Relaxed structures: R-3m PdCoO2(01-12) on F-43m AlSb(110)

3 cells of PdCoO2(01-12) on 2 of AlSb(110), with [01-1-1] along [001]; the film is strained by +3.2% and +0.5% in the plane and −1.4% along its normal. The learned potential PET-MAD placed the film on the substrate, for up to three pairs of terminations. DFT then relaxed up to 6 Å on each side of the interface, with the rest of the substrate held and the rest of the film rigid, and the same atoms of each slab alone.

The interface (22 Al, 15 Co, 30 O, 15 Pd and 22 Sb atoms), relaxed in r2SCAN+rVV10:
104
Lattice="0 6.1652 0 -8.7189 0 0 0 0 48" pbc="T T F"
Sb -6.543 1.735 7.062
Sb -2.184 1.735 7.062
Al -4.366 0.486 7.873
Al -0.007 0.486 7.873
Al -6.537 3.056 9.39
Al -2.177 3.056 9.39
Sb -8.717 4.606 9.529
Sb -4.357 4.606 9.529
Sb -6.538 1.57 11.643
Sb -2.178 1.57 11.643
Al -4.36 0.02 11.688
Al -0.001 0.02 11.688
Al -6.539 3.083 13.845
Al -2.18 3.083 13.845
Sb -4.359 4.624 13.845
Sb 0 4.624 13.845
Al -4.359 0 16.025
Al 0 0 16.025
Sb -6.539 1.541 16.025
Sb -2.18 1.541 16.025
Al -6.539 3.083 18.205
Al -2.18 3.083 18.205
Sb -4.359 4.624 18.205
Sb 0 4.624 18.205
Al -4.359 0 20.385
Al 0 0 20.385
Sb -6.539 1.541 20.385
Sb -2.18 1.541 20.385
Al -6.539 3.083 22.564
Al -2.18 3.083 22.564
Sb -4.359 4.624 22.564
Sb 0 4.624 22.564
Al -4.363 0.052 24.708
Sb -6.57 1.541 24.723
Sb -2.156 1.542 24.724
Al -0.004 6.158 24.756
Sb -4.365 4.571 26.78
Al -6.594 3.097 26.874
Al -2.136 3.096 26.876
Sb -0.006 4.713 27.022
Sb -6.071 1.752 29.123
Sb -2.677 1.754 29.123
Al -4.373 5.805 29.087
Al -0.014 5.548 29.579
O -7.388 4.683 30.469
O -4.375 4.684 30.47
O -1.36 4.683 30.468
Co -5.844 3.536 31.056
Co -2.906 3.537 31.056
Pd -7.271 0.538 31.227
Pd -1.478 0.538 31.227
Co -0.015 3.561 31.232
Pd -4.375 0.515 31.405
O -4.375 2.545 31.732
O -7.278 2.508 31.757
O -1.471 2.509 31.756
O -5.836 4.199 32.982
O -2.914 4.199 32.981
O -0.016 4.178 33.003
Co -7.269 3.055 33.536
Co -4.375 3.079 33.514
Co -1.481 3.055 33.535
Pd -0.016 6.122 33.511
Pd -5.852 6.109 33.578
Pd -2.898 6.109 33.578
O -5.828 1.923 34.035
O -2.922 1.923 34.035
O -0.016 1.914 34.033
O -4.375 3.547 35.349
O -7.281 3.548 35.355
O -1.47 3.548 35.355
Co -5.828 2.407 35.849
Co -2.922 2.407 35.849
Co -0.015 2.407 35.849
Pd -7.282 5.489 35.85
Pd -4.375 5.489 35.85
Pd -1.469 5.489 35.85
O -7.28 1.275 36.345
O -4.374 1.275 36.345
O -1.468 1.275 36.345
O -5.827 2.876 37.673
O -2.921 2.876 37.673
O -0.014 2.876 37.673
Pd -5.827 4.823 38.144
Pd -2.921 4.823 38.144
Pd -0.015 4.823 38.144
Co -7.281 1.742 38.178
Co -4.375 1.742 38.178
Co -1.469 1.742 38.178
O -5.827 0.608 38.645
O -2.921 0.608 38.645
O -0.015 0.608 38.645
O -7.279 2.173 40.043
O -4.372 2.173 40.043
O -1.466 2.173 40.043
Co -5.827 0.951 40.445
Co -2.92 0.951 40.445
Co -0.014 0.951 40.445
Pd -7.28 4.181 40.407
Pd -4.373 4.181 40.407
Pd -1.467 4.181 40.407
O -7.281 6.075 40.945
O -4.374 6.075 40.945
O -1.468 6.075 40.945

The strained slab of R-3m PdCoO2(01-12) alone (15 Co, 30 O and 15 Pd atoms), relaxed in r2SCAN+rVV10:
60
Lattice="0 6.1652 0 -8.7189 0 0 0 0 24" pbc="T T F"
O -7.284 4.922 6.901
O -4.377 4.922 6.901
O -1.471 4.922 6.901
Pd -7.284 0.653 7.434
Pd -4.378 0.653 7.434
Pd -1.471 0.653 7.434
Co -5.831 3.874 7.404
Co -2.924 3.874 7.404
Co -0.018 3.874 7.404
O -7.284 2.656 7.826
O -4.378 2.656 7.826
O -1.471 2.656 7.826
O -5.831 4.224 9.206
O -2.924 4.224 9.206
O -0.018 4.224 9.206
Pd -5.83 0.001 9.703
Pd -2.924 0.001 9.703
Pd -0.018 0.001 9.703
Co -7.284 3.083 9.671
Co -4.378 3.083 9.671
Co -1.471 3.083 9.671
O -5.831 1.945 10.174
O -2.924 1.945 10.174
O -0.018 1.945 10.174
O -7.284 3.549 11.506
O -4.377 3.549 11.506
O -1.471 3.549 11.506
Co -5.83 2.413 11.999
Co -2.924 2.413 11.999
Co -0.018 2.413 11.999
Pd -7.284 5.495 12
Pd -4.378 5.495 12
Pd -1.471 5.495 12
O -7.282 1.281 12.495
O -4.376 1.281 12.495
O -1.47 1.281 12.495
O -5.829 2.882 13.823
O -2.923 2.882 13.823
O -0.017 2.882 13.823
Co -7.284 1.748 14.327
Co -4.377 1.748 14.327
Co -1.471 1.748 14.327
Pd -5.83 4.829 14.294
Pd -2.923 4.829 14.294
Pd -0.017 4.829 14.294
O -5.83 0.614 14.795
O -2.924 0.614 14.795
O -0.017 0.614 14.795
O -7.281 2.179 16.192
O -4.375 2.179 16.192
O -1.468 2.179 16.192
Co -5.829 0.957 16.594
Co -2.923 0.957 16.594
Co -0.016 0.957 16.594
Pd -7.282 4.187 16.557
Pd -4.376 4.187 16.557
Pd -1.47 4.187 16.557
O -7.283 6.08 17.095
O -4.377 6.08 17.095
O -1.47 6.08 17.095
